Relaxed point defects in Y2Mo4O15 (P21/c)

Each is one defect in a periodic cell, named by the atoms that it adds and removes. Nearby atoms may have rearranged, and its site needn't be the most stable one. Unless it was free, the lattice is the bulk crystal's, which may come from another functional.

Ga in place of one Y atom (GaMo16O60Y7), loosely relaxed in r2SCAN:
84
Lattice="-4.0091 0 -10.2215 6.8183 -9.6052 0.0137 -6.8183 -9.6052 -0.0137" pbc="T T T"
O -3.964 -9.658 -10.206
Mo -6.879 -7.17 -10.088
O -2.301 -12.941 -9.365
O -1.228 -6.158 -9.389
O -2.347 -3.332 -9.419
O -0.026 -11.232 -9.152
O -6.928 -11.199 -9.133
O 0.664 -8.321 -9.118
O -7.854 -6.062 -9.143
O -6.075 -8.35 -9.009
Mo -3.633 -18.272 -8.67
O -3.691 -16.537 -8.743
O -3.736 -6.982 -8.66
Mo -3.678 -8.72 -8.599
O -8.781 -9.036 -8.37
O -1.992 -9.072 -8.334
O -4.907 -14.074 -8.13
O -4.946 -4.48 -8.058
Y -2.694 -5.031 -7.989
Y -2.661 -14.643 -7.889
Y 0.046 -9.797 -7.391
Y -6.806 -9.824 -7.333
O 2.315 -9.322 -7.294
O -4.508 -9.373 -7.205
O -0.674 -4.293 -7.119
O -0.643 -13.868 -6.956
Mo -5.836 -13.483 -6.771
Mo 1.025 -13.473 -6.643
O -5.827 -11.749 -6.589
O 1.027 -11.737 -6.54
O -3.318 -13.092 -6.302
O -2.544 -6.332 -6.158
O -3.421 -3.488 -6.176
O -2.639 -16.074 -6.068
O -1.565 -10.792 -6.149
O -1.671 -1.228 -6.118
O -0.278 -8.052 -6.001
O -7.308 -8.264 -5.791
Mo -2.484 -11.957 -5.215
O 1.345 -4.777 -5.19
O 1.332 -14.459 -5.061
Mo -2.602 -2.309 -5.11
Mo -1.488 -7.201 -5.049
Mo -1.708 -16.979 -4.871
O -1.385 -12.833 -4.152
O -3.671 -11.123 -4.219
O -2.467 -8.346 -4.162
O -1.489 -3.174 -4.061
O 3.097 -11.017 -4.039
O 4.082 -8.471 -3.902
O -0.706 -6.055 -3.932
O -0.828 -15.845 -3.837
O -5.061 -7.483 -3.609
O 1.738 -7.295 -3.613
Mo -5.027 -5.747 -3.507
Mo 1.774 -5.608 -3.537
O -3.361 -14.789 -3.287
O -3.364 -5.338 -3.214
O -6.299 -9.91 -3.007
O 0.929 -9.697 -2.925
Y -3.986 -9.378 -2.842
Ga 2.936 -9.576 -2.69
Y -1.348 -14.162 -2.311
Y -1.318 -4.587 -2.26
O 0.899 -14.734 -2.124
O -1.762 -9.95 -2.085
O 0.914 -4.996 -2.123
O 4.76 -10.149 -1.916
O -0.212 -12.149 -1.688
Mo -0.132 -10.412 -1.688
Mo -0.376 -0.901 -1.624
O -0.323 -2.626 -1.478
O -4.614 -10.903 -1.216
O 2.223 -10.915 -1.199
O 2.904 -8.23 -1.241
O -2.848 -13.171 -0.96
O -3.896 -8.018 -1.022
O -2.912 -3.636 -0.974
O -1.794 -15.937 -0.934
O -1.666 -6.285 -0.789
Mo -3.895 -12.071 -0.084
Mo 2.944 -12.092 -0.062
O -6.789 -9.568 -0.073
Mo 3.823 -7.262 -0.051

Ga in place of one Y atom (GaMo16O60Y7, charge +2), loosely relaxed in r2SCAN:
84
Lattice="-4.0091 0 -10.2215 6.8183 -9.6052 0.0137 -6.8183 -9.6052 -0.0137" pbc="T T T"
O -4.001 -9.67 -10.143
Mo -6.843 -7.127 -10.121
O -2.3 -12.879 -9.362
O -1.204 -6.16 -9.353
O -2.316 -3.368 -9.422
O 0.074 -11.292 -9.193
O -6.965 -11.15 -9.181
O -7.865 -6.007 -9.238
O 0.63 -8.363 -9.137
O -6.095 -8.281 -8.975
Mo -3.67 -18.248 -8.714
O -3.723 -16.51 -8.696
O -3.667 -6.995 -8.555
Mo -3.691 -8.731 -8.519
O -8.816 -9.011 -8.418
O -4.915 -14.042 -8.181
O -2.028 -9.171 -8.243
O -4.903 -4.52 -8.053
Y -2.651 -14.585 -7.993
Y -2.631 -5.026 -7.929
Y 0.062 -9.879 -7.411
Y -6.886 -9.783 -7.377
O 2.31 -9.34 -7.341
O -4.588 -9.303 -7.131
O -0.628 -13.897 -6.982
O -0.579 -4.263 -7.041
Mo -5.744 -13.4 -6.789
Mo 1.043 -13.519 -6.654
O -5.782 -11.674 -6.734
O 1.065 -11.786 -6.553
O -3.366 -13.079 -6.353
O -1.631 -1.326 -6.157
O -2.66 -15.867 -6.064
O -1.487 -10.884 -6.088
O -3.411 -3.523 -6.136
O -0.222 -8.157 -5.976
O -2.323 -6.288 -6.037
O -7.815 -8.392 -5.586
Mo -2.495 -12.008 -5.209
O -5.406 -14.166 -5.054
O -5.459 -4.918 -5.083
Mo -2.579 -2.335 -5.099
Mo -1.325 -7.257 -4.975
Mo -2 -16.832 -4.792
O -3.667 -11.123 -4.254
O -1.499 -12.966 -4.105
O -2.362 -8.351 -4.112
O -1.472 -3.234 -4.071
O 3.169 -10.963 -4.026
O 1.944 -7.478 -3.961
O 3.264 -8.15 -3.887
O -0.906 -15.898 -3.82
O -0.325 -6.228 -3.807
O -5.012 -7.492 -3.67
Mo 1.728 -5.574 -3.571
Mo -4.901 -5.768 -3.538
O -3.382 -15.051 -3.342
O -3.213 -5.41 -3.251
O -6.258 -9.9 -3.087
O 0.869 -9.695 -2.825
Y -3.971 -9.398 -2.848
Ga 2.838 -9.695 -2.553
O 0.98 -14.756 -2.183
Y -1.269 -14.158 -2.218
Y -1.285 -4.571 -2.241
O 4.776 -9.87 -2.118
O 1.068 -4.865 -2.141
O -1.828 -10.031 -2.028
Mo -0.402 -0.785 -1.717
O -0.19 -12.178 -1.603
Mo -0.196 -10.435 -1.603
O -0.47 -2.508 -1.527
O -4.702 -10.909 -1.228
O 2.291 -10.942 -1.187
O 2.806 -8.217 -1.211
O -3.821 -7.992 -1.072
O -1.824 -15.964 -0.958
O -2.878 -13.142 -1.042
O -2.926 -3.72 -0.986
O -1.578 -6.269 -0.788
O 0.005 -19.059 -0.161
Mo -3.919 -12.061 -0.118
Mo 3 -12.135 -0.061
Mo 3.794 -7.28 -0.047

Ga in place of one Y atom (GaMo16O60Y7, charge -2), loosely relaxed in r2SCAN:
84
Lattice="-4.0091 0 -10.2215 6.8183 -9.6052 0.0137 -6.8183 -9.6052 -0.0137" pbc="T T T"
O -10.766 -9.629 -10.186
Mo -6.922 -7.127 -10.127
Mo -0.056 -7.134 -10.064
O -2.323 -13.001 -9.365
O -2.302 -3.342 -9.38
O -6.861 -11.244 -9.191
O -0.131 -11.192 -9.204
O -1.039 -15.609 -9.149
O -6.103 -8.284 -9.058
O -0.947 -5.985 -9.064
O 0.788 -8.344 -9.02
O -3.644 -6.931 -8.76
O -3.669 -16.532 -8.718
Mo -3.592 -8.677 -8.682
Mo -3.627 -18.274 -8.612
O -1.921 -9.052 -8.358
O -8.759 -9.024 -8.359
O -4.963 -14.124 -8.06
O -4.954 -4.559 -8.147
Y -2.668 -14.637 -7.899
Y -2.651 -5.047 -7.941
Y -6.75 -9.819 -7.417
Y 0.089 -9.824 -7.416
O -4.462 -9.352 -7.316
O 2.37 -9.325 -7.203
O -0.615 -13.88 -6.958
O -0.672 -4.223 -6.924
Mo -5.806 -13.464 -6.678
Mo 1.072 -13.498 -6.723
O 1.086 -11.759 -6.668
O -5.747 -11.725 -6.584
O -3.356 -3.548 -6.369
O -3.312 -13.07 -6.318
O -8.384 -10.809 -6.228
O -2.524 -16.011 -6.128
O -1.527 -10.805 -6.144
O -2.57 -6.45 -6.132
O -7.001 -8.073 -6.044
O -0.285 -8.112 -5.972
Mo -2.491 -2.389 -5.279
Mo -2.49 -11.937 -5.216
O -5.382 -14.358 -5.112
O -5.383 -4.801 -5.138
Mo -1.398 -16.854 -5.044
Mo -1.487 -7.269 -5.006
O 3.116 -11.212 -4.34
O -3.693 -11.081 -4.256
O -2.269 -18.014 -4.127
O -1.455 -12.833 -4.119
O -1.418 -3.226 -4.136
O -2.404 -8.404 -4.03
O -0.696 -6.064 -3.967
O -0.582 -15.688 -3.937
O -5.021 -7.478 -3.638
O 1.658 -7.404 -3.643
Mo -5.038 -5.738 -3.545
Mo 1.782 -5.708 -3.496
O -3.361 -5.343 -3.286
O -3.332 -14.99 -3.23
O 0.27 -10.017 -3.057
O -6.313 -9.861 -2.966
Y -4.032 -9.4 -2.788
Ga 2.802 -9.352 -2.85
Y -1.339 -14.241 -2.301
Y -1.361 -4.544 -2.314
O 0.973 -14.723 -2.112
O 0.903 -5.077 -2.112
O -2.103 -10.196 -1.739
O 4.823 -10.124 -1.74
Mo -0.381 -10.591 -1.593
Mo -0.341 -0.923 -1.56
O -0.399 -12.345 -1.512
O -0.339 -2.671 -1.499
O -4.738 -10.928 -1.181
O -2.978 -13.224 -1.056
O 3.806 -13.147 -1.114
O 1.896 -10.967 -1.112
O -3.988 -7.981 -1.013
O -1.669 -15.899 -0.856
O 2.822 -7.911 -0.887
O -1.726 -6.256 -0.868
Mo -3.902 -12.083 -0.112
Mo 2.832 -12.07 -0.112
O 0.006 -9.515 -0.039

Ga in place of one Y atom (GaMo16O60Y7, charge -1, atomic moments summing to 0.9 μB), loosely relaxed in r2SCAN:
84
Lattice="-4.0091 0 -10.2215 6.8183 -9.6052 0.0137 -6.8183 -9.6052 -0.0137" pbc="T T T"
O -3.998 -9.61 -10.201
Mo -6.88 -7.141 -10.098
O -2.287 -12.931 -9.387
O -1.172 -6.14 -9.386
O -2.292 -3.341 -9.37
O -0.023 -11.207 -9.214
O -7.856 -6.022 -9.168
O -6.866 -11.216 -9.15
O 0.7 -8.313 -9.123
O -6.104 -8.297 -8.99
Mo -3.628 -18.295 -8.67
O -3.648 -16.556 -8.735
O -3.681 -6.952 -8.683
Mo -3.658 -8.71 -8.617
O -8.783 -9.094 -8.371
O -1.95 -9.071 -8.359
O -4.922 -14.127 -8.123
Y -2.67 -5.052 -7.961
O -4.922 -4.489 -8.042
Y -2.654 -14.624 -7.919
Y -6.76 -9.838 -7.353
Y 0.025 -9.8 -7.434
O 2.312 -9.332 -7.29
O -4.516 -9.402 -7.231
O -0.633 -13.89 -6.956
O -0.652 -4.383 -7.032
Mo -5.809 -13.537 -6.731
Mo 1.03 -13.473 -6.641
O -5.851 -11.802 -6.568
O 1.011 -11.734 -6.566
O -3.338 -13.076 -6.345
O -3.403 -3.417 -6.184
O -2.593 -16.036 -6.075
O -1.556 -10.801 -6.146
O -2.57 -6.346 -6.111
O -1.63 -1.186 -6.098
O -0.288 -8.056 -6.022
O -7.251 -8.225 -5.842
O -5.386 -14.438 -5.166
Mo -2.516 -11.946 -5.235
O 1.378 -14.423 -5.051
Mo -2.623 -2.223 -5.106
Mo -1.476 -7.216 -5.036
Mo -1.621 -16.927 -4.898
O -3.719 -11.104 -4.269
O -1.462 -12.853 -4.156
O 3.057 -10.859 -4.111
O -2.42 -8.362 -4.118
O -1.563 -3.111 -4.017
O -0.71 -15.785 -3.883
O 4.195 -8.406 -3.901
O -0.651 -6.067 -3.942
O -5.022 -7.51 -3.628
O 1.802 -7.448 -3.612
Mo -5.007 -5.776 -3.512
Mo 1.802 -5.729 -3.523
O -3.338 -14.921 -3.252
O -3.335 -5.38 -3.228
O -6.288 -9.901 -2.995
O 0.824 -9.675 -2.932
Y -3.942 -9.417 -2.797
Ga 2.776 -9.372 -2.821
Y -1.306 -14.156 -2.301
Y -1.311 -4.58 -2.279
O 0.952 -14.786 -2.101
O 0.948 -5.088 -2.125
O -1.864 -10.091 -2.007
O 4.766 -10.151 -1.931
O -0.228 -12.252 -1.669
Mo -0.156 -10.482 -1.655
Mo -0.389 -0.911 -1.631
O -0.318 -2.649 -1.495
O 2.915 -8.213 -1.251
O -4.637 -10.923 -1.181
O 2.171 -10.886 -1.219
O -2.939 -3.595 -1.062
O -2.876 -13.202 -0.992
O -3.907 -8 -1.015
O -1.754 -15.943 -0.942
O -1.664 -6.261 -0.807
Mo -3.867 -12.082 -0.08
Mo 2.925 -12.059 -0.118
O -6.8 -9.582 -0.067
Mo 3.855 -7.258 -0.055

Ga in place of one Y atom (GaMo16O60Y7, charge +1, atomic moments summing to 0.9 μB), loosely relaxed in r2SCAN:
84
Lattice="-4.0091 0 -10.2215 6.8183 -9.6052 0.0137 -6.8183 -9.6052 -0.0137" pbc="T T T"
O -3.99 -9.649 -10.195
Mo -6.867 -7.152 -10.105
O -2.305 -12.926 -9.375
O -1.208 -6.154 -9.361
O -2.326 -3.344 -9.42
O 0.01 -11.27 -9.179
O -6.936 -11.173 -9.158
O -7.859 -6.039 -9.185
O 0.659 -8.341 -9.135
O -6.083 -8.318 -8.995
Mo -3.649 -18.265 -8.682
O -3.703 -16.528 -8.734
Mo -3.681 -8.722 -8.575
O -3.698 -6.984 -8.612
O -8.797 -9.026 -8.379
O -2.004 -9.121 -8.318
O -4.91 -14.067 -8.141
O -4.93 -4.501 -8.061
Y -2.666 -5.022 -7.966
Y -2.655 -14.626 -7.93
Y -6.835 -9.798 -7.356
Y 0.052 -9.838 -7.413
O 2.308 -9.323 -7.305
O -4.532 -9.341 -7.181
O -0.634 -4.258 -7.088
O -0.637 -13.894 -6.96
Mo -5.798 -13.432 -6.779
Mo 1.033 -13.497 -6.652
O -5.792 -11.703 -6.666
O 1.036 -11.762 -6.554
O -3.338 -13.098 -6.315
O -3.42 -3.497 -6.17
O -2.672 -16.019 -6.069
O -1.54 -10.829 -6.137
O -2.445 -6.293 -6.098
O -1.647 -1.265 -6.123
O -0.27 -8.102 -6.002
O -7.46 -8.316 -5.711
Mo -2.491 -11.973 -5.217
O 1.352 -14.49 -5.068
O -5.465 -14.24 -5.113
Mo -2.59 -2.327 -5.107
Mo -1.423 -7.228 -5.02
Mo -1.816 -16.946 -4.852
O -3.68 -11.12 -4.245
O -2.437 -8.349 -4.153
O -1.434 -12.869 -4.125
O -1.483 -3.217 -4.069
O 3.128 -11.013 -4.031
O 3.82 -8.353 -3.866
O -0.533 -6.143 -3.868
O -0.895 -15.853 -3.832
O 1.774 -7.333 -3.783
O -5.06 -7.496 -3.649
Mo 1.77 -5.557 -3.553
Mo -4.964 -5.766 -3.531
O -3.37 -14.835 -3.294
O -3.284 -5.402 -3.242
O -6.292 -9.914 -3.028
O 0.894 -9.68 -2.89
Y -3.993 -9.387 -2.85
Ga 2.898 -9.633 -2.625
Y -1.291 -14.148 -2.268
Y -1.312 -4.589 -2.255
O 0.947 -14.746 -2.161
O -1.801 -9.985 -2.074
O 0.972 -4.979 -2.117
O 4.772 -10.09 -1.957
O -0.198 -12.153 -1.653
Mo -0.167 -10.412 -1.662
Mo -0.373 -0.886 -1.642
O -0.352 -2.616 -1.496
O -4.649 -10.906 -1.224
O 2.242 -10.912 -1.2
O 2.857 -8.211 -1.227
O -2.857 -13.155 -0.999
O -3.866 -8.004 -1.049
O -2.933 -3.664 -1.004
O -1.814 -15.936 -0.95
O -1.629 -6.277 -0.787
Mo -3.899 -12.062 -0.099
Mo 2.956 -12.109 -0.075
O -6.793 -9.552 -0.094
Mo 3.814 -7.264 -0.047
